Relaxed structures: P-4m2 InGaP2(112) [zincblende (110)] on Cmc21 Ca3Ti2O7(100)

2 cells of InGaP2(112) on 3 of Ca3Ti2O7(100), with [1-10] along [001]; the film is strained by +1.0% and −3.5% in the plane and +1.4% along its normal. The learned potential PET-MAD placed the film on the substrate, for up to three pairs of terminations. DFT then relaxed up to 6 Å on each side of the interface, with the rest of the substrate held and the rest of the film rigid, and the same atoms of each slab alone.

The interface (36 Ca, 22 Ga, 22 In, 84 O, 44 P and 24 Ti atoms), relaxed in r2SCAN+rVV10:
232
Lattice="0 5.4357 0 -16.1987 0 0 0 0 53.76" pbc="T T F"
O -12.494 0.065 6.674
O -7.094 0.065 6.674
O -1.694 0.065 6.674
O -14.5 2.784 6.674
O -9.101 2.784 6.674
O -3.701 2.784 6.674
Ca -14.742 0.459 6.885
Ca -9.342 0.459 6.885
Ca -3.943 0.459 6.885
Ca -12.248 3.181 6.886
Ca -6.848 3.181 6.886
Ca -1.449 3.181 6.886
O -11.047 1.801 8.297
O -5.648 1.801 8.297
O -0.248 1.801 8.297
O -15.947 4.52 8.297
O -10.547 4.52 8.297
O -5.148 4.52 8.297
Ti -12.145 0.261 8.53
Ti -6.745 0.261 8.53
Ti -1.346 0.261 8.53
Ti -14.849 2.978 8.528
Ti -9.449 2.978 8.528
Ti -4.05 2.978 8.528
O -13.743 1.294 8.83
O -8.344 1.294 8.83
O -2.944 1.294 8.83
O -13.252 4.013 8.831
O -7.853 4.013 8.831
O -2.453 4.013 8.831
Ca -14.836 0.009 10.492
Ca -9.436 0.009 10.492
Ca -4.036 0.009 10.492
O -11.767 0.291 10.477
O -6.367 0.291 10.477
O -0.968 0.291 10.477
Ca -12.159 2.73 10.493
Ca -6.759 2.73 10.493
Ca -1.359 2.73 10.493
O -15.23 3.008 10.478
O -9.83 3.008 10.478
O -4.431 3.008 10.478
O -13.708 1.343 12.101
O -8.308 1.343 12.101
O -2.909 1.343 12.101
O -13.29 4.061 12.101
O -7.89 4.061 12.101
O -2.491 4.061 12.101
Ti -12.147 0.228 12.396
Ti -6.748 0.228 12.396
Ti -1.348 0.228 12.396
Ti -14.851 2.946 12.396
Ti -9.451 2.946 12.396
Ti -4.052 2.946 12.396
O -11.01 1.768 12.634
O -5.61 1.768 12.634
O -0.211 1.768 12.634
O -15.988 4.486 12.634
O -10.588 4.486 12.634
O -5.189 4.486 12.634
Ca -14.805 0.407 14.108
Ca -9.406 0.407 14.108
Ca -4.006 0.407 14.108
Ca -12.193 3.125 14.108
Ca -6.793 3.125 14.108
Ca -1.393 3.125 14.108
O -12.486 0.103 14.303
O -7.086 0.103 14.303
O -1.687 0.103 14.303
O -14.512 2.821 14.303
O -9.112 2.821 14.303
O -3.713 2.821 14.303
O -15.186 0.103 16.335
O -9.786 0.103 16.335
O -4.387 0.103 16.335
O -11.812 2.821 16.335
O -6.413 2.821 16.335
O -1.013 2.821 16.335
Ca -12.106 0.407 16.53
Ca -6.706 0.407 16.53
Ca -1.306 0.407 16.53
Ca -14.892 3.125 16.53
Ca -9.493 3.125 16.53
Ca -4.093 3.125 16.53
O -13.71 1.768 18.004
O -8.31 1.768 18.004
O -2.911 1.768 18.004
O -13.288 4.486 18.004
O -7.888 4.486 18.004
O -2.489 4.486 18.004
Ti -14.847 0.228 18.242
Ti -9.447 0.228 18.242
Ti -4.048 0.228 18.242
Ti -12.151 2.946 18.242
Ti -6.751 2.946 18.242
Ti -1.352 2.946 18.242
O -11.008 1.343 18.537
O -5.609 1.343 18.537
O -0.209 1.343 18.537
O -15.99 4.061 18.537
O -10.59 4.061 18.537
O -5.191 4.061 18.537
O -3.627 0.325 20.147
Ca -9.492 2.692 20.137
Ca -4.145 2.676 20.136
O -12.505 2.935 20.13
Ca -12.138 0.016 20.151
Ca -6.753 0.009 20.181
Ca -1.286 0.065 20.226
O -14.594 0.349 20.169
O -9.052 0.329 20.163
Ca -14.795 2.753 20.174
O -1.736 2.902 20.206
O -7.13 2.986 20.201
O -10.508 4.014 21.727
O -5.149 4.011 21.733
O -5.612 1.337 21.832
O -16.025 4.05 21.848
O -11.019 1.335 21.909
Ti -1.44 2.928 21.991
Ti -9.483 0.176 22.137
Ti -4.096 0.202 22.127
Ti -12.181 2.923 22.12
Ti -6.764 2.96 22.096
O -13.186 4.582 22.052
Ti -14.787 0.176 22.183
O -0.228 1.409 22.231
O -7.808 4.501 22.341
O -2.451 4.492 22.302
O -13.754 1.832 22.372
O -8.254 1.771 22.447
O -2.869 1.763 22.439
Ca -12.125 0.124 23.847
Ca -6.715 0.408 23.837
Ca -15.153 2.998 23.806
Ca -9.592 3.081 23.765
Ca -3.995 3.178 23.791
O -11.885 3.183 23.913
O -9.807 5.384 23.921
O -4.465 5.407 23.88
Ca -1.334 0.225 23.976
O -14.856 5.241 23.959
O -6.275 2.939 24.156
O -1.262 3.422 24.541
P -3.533 1.683 26.251
In -5.891 2.744 26.339
P -15.92 1.394 26.435
P -11.692 1.548 26.416
Ga -1.525 2.93 26.352
P -7.935 1.266 26.465
In -13.846 2.631 26.997
Ga -9.738 2.533 27.119
P -1.591 4.374 28.305
In -3.702 0.345 28.352
Ga -15.915 0.316 28.528
P -5.774 4.277 28.45
In -11.797 0.181 28.55
Ga -7.67 0.203 28.554
P -9.65 4.306 28.557
P -13.966 4.375 28.723
P -15.824 1.646 30.485
P -7.643 1.601 30.466
Ga -5.703 2.99 30.494
In -1.745 3.039 30.47
P -11.922 1.583 30.65
P -3.806 1.577 30.591
Ga -13.866 2.947 30.608
In -9.787 2.896 30.641
P -13.776 4.323 32.499
P -5.676 4.323 32.499
In -15.885 0.256 32.589
Ga -11.843 0.257 32.581
In -7.786 0.256 32.589
Ga -3.743 0.257 32.581
P -9.903 4.333 32.671
P -1.804 4.333 32.671
P -11.777 1.605 34.532
P -3.678 1.605 34.532
In -13.886 2.974 34.622
Ga -9.844 2.975 34.615
In -5.787 2.974 34.622
Ga -1.745 2.975 34.615
P -16.004 1.615 34.704
P -7.905 1.615 34.704
Ga -15.945 0.257 36.648
Ga -7.846 0.257 36.648
P -9.779 4.323 36.565
P -1.68 4.323 36.565
In -11.888 0.256 36.655
In -3.789 0.256 36.655
P -14.006 4.333 36.737
P -5.907 4.333 36.737
P -15.88 1.605 38.598
P -7.781 1.605 38.598
Ga -13.947 2.975 38.681
In -9.89 2.974 38.688
Ga -5.847 2.975 38.681
In -1.79 2.974 38.688
P -12.008 1.615 38.77
P -3.908 1.615 38.77
P -13.882 4.323 40.631
P -5.782 4.323 40.631
In -15.991 0.256 40.722
Ga -11.948 0.257 40.714
In -7.891 0.256 40.722
Ga -3.849 0.257 40.714
P -10.009 4.333 40.803
P -1.91 4.333 40.803
P -11.876 1.568 42.691
P -3.777 1.568 42.691
In -13.975 2.956 42.721
Ga -9.95 2.958 42.724
In -5.876 2.956 42.721
Ga -1.851 2.958 42.724
P -16.1 1.602 42.848
P -8.001 1.602 42.848
P -9.874 4.335 44.672
P -1.775 4.335 44.672
Ga -16.034 0.252 44.826
Ga -7.935 0.252 44.826
P -14.104 4.317 44.846
P -6.004 4.317 44.846
In -11.993 0.259 44.89
In -3.894 0.259 44.89
Ga -14.062 2.573 46.386
Ga -5.963 2.573 46.386
In -9.936 2.6 46.462
In -1.837 2.6 46.462
P -15.938 1.321 46.956
P -7.839 1.321 46.956
P -12.114 1.533 47.112
P -4.014 1.533 47.112

The strained slab of P-4m2 InGaP2(112) [zincblende (110)] alone (22 Ga, 22 In and 44 P atoms), relaxed in r2SCAN+rVV10:
88
Lattice="0 5.4357 0 -16.1987 0 0 0 0 34.56" pbc="T T F"
P -11.683 1.542 6.804
P -3.584 1.541 6.804
P -15.975 1.305 6.978
P -7.875 1.305 6.978
In -13.871 2.585 7.456
In -5.771 2.585 7.456
Ga -9.741 2.569 7.562
Ga -1.643 2.569 7.562
In -11.813 0.262 9.021
In -3.713 0.262 9.021
Ga -15.854 0.252 9.107
Ga -7.755 0.252 9.107
P -9.694 4.322 9.092
P -1.595 4.322 9.092
P -13.925 4.322 9.256
P -5.826 4.322 9.256
P -15.794 1.596 11.086
P -7.695 1.596 11.086
P -11.925 1.559 11.231
P -3.825 1.559 11.231
In -9.824 2.946 11.213
In -1.724 2.946 11.213
Ga -13.846 2.95 11.203
Ga -5.747 2.95 11.203
P -13.787 4.316 13.13
P -5.688 4.316 13.13
In -15.896 0.249 13.22
Ga -11.854 0.25 13.212
In -7.797 0.249 13.22
Ga -3.755 0.25 13.212
P -9.915 4.326 13.302
P -1.815 4.326 13.302
P -11.789 1.598 15.163
P -3.69 1.598 15.163
Ga -9.856 2.967 15.245
Ga -1.756 2.967 15.245
P -16.016 1.608 15.335
P -7.917 1.608 15.335
In -13.898 2.967 15.253
In -5.799 2.967 15.253
P -9.791 4.316 17.196
P -1.691 4.316 17.196
Ga -15.957 0.25 17.278
In -11.899 0.249 17.286
Ga -7.857 0.25 17.278
In -3.8 0.249 17.286
P -14.017 4.326 17.368
P -5.918 4.326 17.368
P -15.892 1.598 19.229
P -7.792 1.598 19.229
Ga -13.958 2.967 19.311
In -9.901 2.967 19.319
Ga -5.859 2.967 19.311
In -1.802 2.967 19.319
P -12.019 1.608 19.401
P -3.92 1.608 19.401
Ga -11.96 0.25 21.345
Ga -3.86 0.25 21.345
P -13.893 4.316 21.262
P -5.794 4.316 21.262
In -16.002 0.249 21.352
In -7.903 0.249 21.352
P -10.021 4.326 21.434
P -1.921 4.326 21.434
P -11.888 1.56 23.321
P -3.788 1.56 23.321
In -13.986 2.949 23.351
In -5.887 2.949 23.351
Ga -9.962 2.951 23.355
Ga -1.862 2.951 23.355
P -16.111 1.595 23.479
P -8.012 1.595 23.479
P -9.886 4.327 25.302
P -1.786 4.327 25.302
Ga -16.046 0.245 25.456
Ga -7.947 0.245 25.456
In -12.005 0.252 25.52
In -3.905 0.252 25.52
P -14.115 4.31 25.477
P -6.016 4.31 25.477
Ga -14.074 2.566 27.017
Ga -5.974 2.566 27.017
In -9.948 2.593 27.092
In -1.848 2.593 27.092
P -15.95 1.314 27.587
P -7.85 1.314 27.587
P -12.125 1.526 27.742
P -4.026 1.526 27.742
